Relaxed structures from a DFT study of CH2CO adsorbed on Ru(0001)

They can include metastable forms and reference structures, such as a clean host or a free molecule. Learned potentials proposed many of the starting structures, and made any amorphous part.

A slab (C2H2ORu64), relaxed in rev-vdW-DF2 with the first 32 atoms held:
69
Lattice="10.8425 0 0 -5.4212 9.3898 0 0 0 22.5" pbc="T T F"
Ru 0 1.565 6
Ru 2.711 1.565 6
Ru 5.421 1.565 6
Ru 8.132 1.565 6
Ru -1.355 3.912 6
Ru 1.355 3.912 6
Ru 4.066 3.912 6
Ru 6.777 3.912 6
Ru -2.711 6.26 6
Ru 0 6.26 6
Ru 2.711 6.26 6
Ru 5.421 6.26 6
Ru -4.066 8.607 6
Ru -1.355 8.607 6
Ru 1.355 8.607 6
Ru 4.066 8.607 6
Ru 1.355 0.783 8.138
Ru 4.066 0.783 8.138
Ru 6.777 0.783 8.138
Ru 9.487 0.783 8.138
Ru 0 3.13 8.138
Ru 2.711 3.13 8.138
Ru 5.421 3.13 8.138
Ru 8.132 3.13 8.138
Ru -1.355 5.477 8.138
Ru 1.355 5.477 8.138
Ru 4.066 5.477 8.138
Ru 6.777 5.477 8.138
Ru -2.711 7.825 8.138
Ru 0 7.825 8.138
Ru 2.711 7.825 8.138
Ru 5.421 7.825 8.138
Ru 0.008 1.561 10.272
Ru 2.718 1.568 10.257
Ru 5.422 1.56 10.271
Ru 8.148 1.567 10.271
Ru -1.348 3.905 10.275
Ru 1.367 3.909 10.275
Ru 4.071 3.909 10.265
Ru 6.785 3.91 10.273
Ru -2.704 6.259 10.271
Ru 0.01 6.255 10.254
Ru 2.716 6.259 10.268
Ru 5.428 6.258 10.265
Ru -4.062 8.602 10.264
Ru -1.346 8.603 10.26
Ru 1.362 8.6 10.261
Ru 4.075 8.601 10.273
Ru 1.339 0.797 12.32
Ru 6.815 0.807 12.32
Ru 9.503 0.777 12.332
Ru 0.016 3.123 12.333
Ru 2.708 3.14 12.332
Ru 8.138 3.131 12.329
Ru 5.436 3.153 12.326
Ru -1.354 5.439 12.324
Ru 1.361 5.487 12.333
Ru 4.066 5.478 12.334
Ru 6.766 5.459 12.327
Ru 2.706 7.817 12.334
Ru 5.41 7.824 12.328
Ru 4.099 0.819 12.377
Ru -2.721 7.796 12.357
Ru 0.042 7.813 12.402
C -1.063 8.551 13.992
O -2.138 7.882 14.33
C 4.609 0.477 14.506
H 5.65 0.757 14.708
H 3.883 0.884 15.222

A slab (C2H2ORu64), relaxed in rev-vdW-DF2 with the first 32 atoms held:
69
Lattice="10.8425 0 0 -5.4212 9.3898 0 0 0 22.5" pbc="T T F"
Ru 0 1.565 6
Ru 2.711 1.565 6
Ru 5.421 1.565 6
Ru 8.132 1.565 6
Ru -1.355 3.912 6
Ru 1.355 3.912 6
Ru 4.066 3.912 6
Ru 6.777 3.912 6
Ru -2.711 6.26 6
Ru 0 6.26 6
Ru 2.711 6.26 6
Ru 5.421 6.26 6
Ru -4.066 8.607 6
Ru -1.355 8.607 6
Ru 1.355 8.607 6
Ru 4.066 8.607 6
Ru 1.355 0.783 8.138
Ru 4.066 0.783 8.138
Ru 6.777 0.783 8.138
Ru 9.487 0.783 8.138
Ru 0 3.13 8.138
Ru 2.711 3.13 8.138
Ru 5.421 3.13 8.138
Ru 8.132 3.13 8.138
Ru -1.355 5.477 8.138
Ru 1.355 5.477 8.138
Ru 4.066 5.477 8.138
Ru 6.777 5.477 8.138
Ru -2.711 7.825 8.138
Ru 0 7.825 8.138
Ru 2.711 7.825 8.138
Ru 5.421 7.825 8.138
Ru 1.374 8.61 10.226
Ru 0.012 1.565 10.278
Ru 2.715 1.56 10.268
Ru 5.428 1.555 10.279
Ru 8.133 1.564 10.27
Ru -1.353 3.895 10.268
Ru 1.359 3.911 10.27
Ru 4.069 3.907 10.268
Ru 6.783 3.909 10.269
Ru -2.711 6.254 10.264
Ru 0.004 6.264 10.268
Ru 2.71 6.259 10.28
Ru 5.429 6.256 10.27
Ru -4.069 8.602 10.261
Ru -1.342 8.593 10.271
Ru 4.072 8.6 10.271
Ru 1.34 0.79 12.327
Ru 4.083 0.817 12.33
Ru 6.767 0.767 12.33
Ru 9.49 0.779 12.328
Ru 0.008 3.101 12.328
Ru 2.711 3.127 12.333
Ru 5.421 3.136 12.335
Ru 8.116 3.103 12.328
Ru -1.347 5.445 12.347
Ru 1.39 5.471 12.334
Ru 4.071 5.472 12.334
Ru 6.746 5.459 12.329
Ru 2.7 7.823 12.326
Ru 5.399 7.82 12.329
Ru -0.006 7.816 12.406
Ru -2.726 7.86 12.375
C -1.144 7.181 14.019
O -1.085 5.916 14.344
C -2.195 8.026 14.52
H -1.937 9.066 14.749
H -2.911 7.572 15.218

A slab (C2H2ORu64), relaxed in rev-vdW-DF2 with the first 32 atoms held:
69
Lattice="10.8425 0 0 -5.4212 9.3898 0 0 0 22.5" pbc="T T F"
Ru 0 1.565 6
Ru 2.711 1.565 6
Ru 5.421 1.565 6
Ru 8.132 1.565 6
Ru -1.355 3.912 6
Ru 1.355 3.912 6
Ru 4.066 3.912 6
Ru 6.777 3.912 6
Ru -2.711 6.26 6
Ru 0 6.26 6
Ru 2.711 6.26 6
Ru 5.421 6.26 6
Ru -4.066 8.607 6
Ru -1.355 8.607 6
Ru 1.355 8.607 6
Ru 4.066 8.607 6
Ru 1.355 0.783 8.138
Ru 4.066 0.783 8.138
Ru 6.777 0.783 8.138
Ru 9.487 0.783 8.138
Ru 0 3.13 8.138
Ru 2.711 3.13 8.138
Ru 5.421 3.13 8.138
Ru 8.132 3.13 8.138
Ru -1.355 5.477 8.138
Ru 1.355 5.477 8.138
Ru 4.066 5.477 8.138
Ru 6.777 5.477 8.138
Ru -2.711 7.825 8.138
Ru 0 7.825 8.138
Ru 2.711 7.825 8.138
Ru 5.421 7.825 8.138
Ru 0.006 1.559 10.273
Ru 2.717 1.55 10.271
Ru 5.431 1.561 10.273
Ru 8.137 1.56 10.265
Ru -1.349 3.91 10.265
Ru 1.36 3.914 10.271
Ru 4.075 3.91 10.261
Ru 6.781 3.908 10.268
Ru -2.702 6.252 10.275
Ru 0.001 6.252 10.256
Ru 2.719 6.254 10.26
Ru 5.431 6.254 10.254
Ru -4.056 8.605 10.275
Ru -1.348 8.603 10.272
Ru 1.362 8.607 10.264
Ru 4.07 8.602 10.271
Ru 1.358 0.777 12.329
Ru 4.079 0.771 12.332
Ru 6.772 0.793 12.328
Ru 9.498 0.801 12.327
Ru -0.012 3.106 12.326
Ru 2.708 3.085 12.32
Ru 5.426 3.138 12.334
Ru 8.131 3.129 12.334
Ru -1.365 5.475 12.332
Ru 6.771 5.467 12.333
Ru -2.697 7.814 12.333
Ru -0.02 7.832 12.32
Ru 5.456 7.843 12.324
Ru 1.34 5.43 12.376
Ru 4.098 5.448 12.401
Ru 2.731 7.848 12.357
C 2.908 6.037 13.991
O 2.949 7.301 14.331
C 1.895 5.158 14.505
H 2.176 4.117 14.708
H 1.179 5.582 15.221

A slab (C2H2ORu64), relaxed in rev-vdW-DF2 with the first 32 atoms held:
69
Lattice="10.8425 0 0 -5.4212 9.3898 0 0 0 22.5" pbc="T T F"
Ru 0 1.565 6
Ru 2.711 1.565 6
Ru 5.421 1.565 6
Ru 8.132 1.565 6
Ru -1.355 3.912 6
Ru 1.355 3.912 6
Ru 4.066 3.912 6
Ru 6.777 3.912 6
Ru -2.711 6.26 6
Ru 0 6.26 6
Ru 2.711 6.26 6
Ru 5.421 6.26 6
Ru -4.066 8.607 6
Ru -1.355 8.607 6
Ru 1.355 8.607 6
Ru 4.066 8.607 6
Ru 1.355 0.783 8.138
Ru 4.066 0.783 8.138
Ru 6.777 0.783 8.138
Ru 9.487 0.783 8.138
Ru 0 3.13 8.138
Ru 2.711 3.13 8.138
Ru 5.421 3.13 8.138
Ru 8.132 3.13 8.138
Ru -1.355 5.477 8.138
Ru 1.355 5.477 8.138
Ru 4.066 5.477 8.138
Ru 6.777 5.477 8.138
Ru -2.711 7.825 8.138
Ru 0 7.825 8.138
Ru 2.711 7.825 8.138
Ru 5.421 7.825 8.138
Ru 0.003 1.569 10.266
Ru 2.713 1.564 10.264
Ru 5.429 1.558 10.265
Ru 8.138 1.563 10.268
Ru -1.35 3.907 10.251
Ru 1.361 3.907 10.251
Ru 4.072 3.905 10.282
Ru 6.777 3.906 10.275
Ru 0.005 6.244 10.269
Ru -2.702 6.254 10.271
Ru 2.719 6.257 10.269
Ru 5.432 6.256 10.273
Ru -4.057 8.604 10.277
Ru -1.347 8.605 10.267
Ru 1.362 8.608 10.268
Ru 4.074 8.602 10.272
Ru 9.487 0.729 12.32
Ru 1.366 0.75 12.33
Ru 4.068 0.781 12.332
Ru 6.769 0.763 12.331
Ru 2.728 3.134 12.332
Ru 5.412 3.119 12.327
Ru -1.34 5.514 12.325
Ru 1.374 5.5 12.324
Ru 4.072 5.474 12.331
Ru 6.766 5.49 12.326
Ru -2.699 7.815 12.33
Ru 0.006 7.824 12.331
Ru 2.713 7.825 12.325
Ru 5.433 7.826 12.334
Ru 8.11 3.132 12.358
Ru 0.039 3.109 12.51
C -0.956 3.208 14.198
O 8.677 3.208 14.493
C 0.365 3.072 14.697
H 0.876 3.952 15.099
H 0.647 2.12 15.16
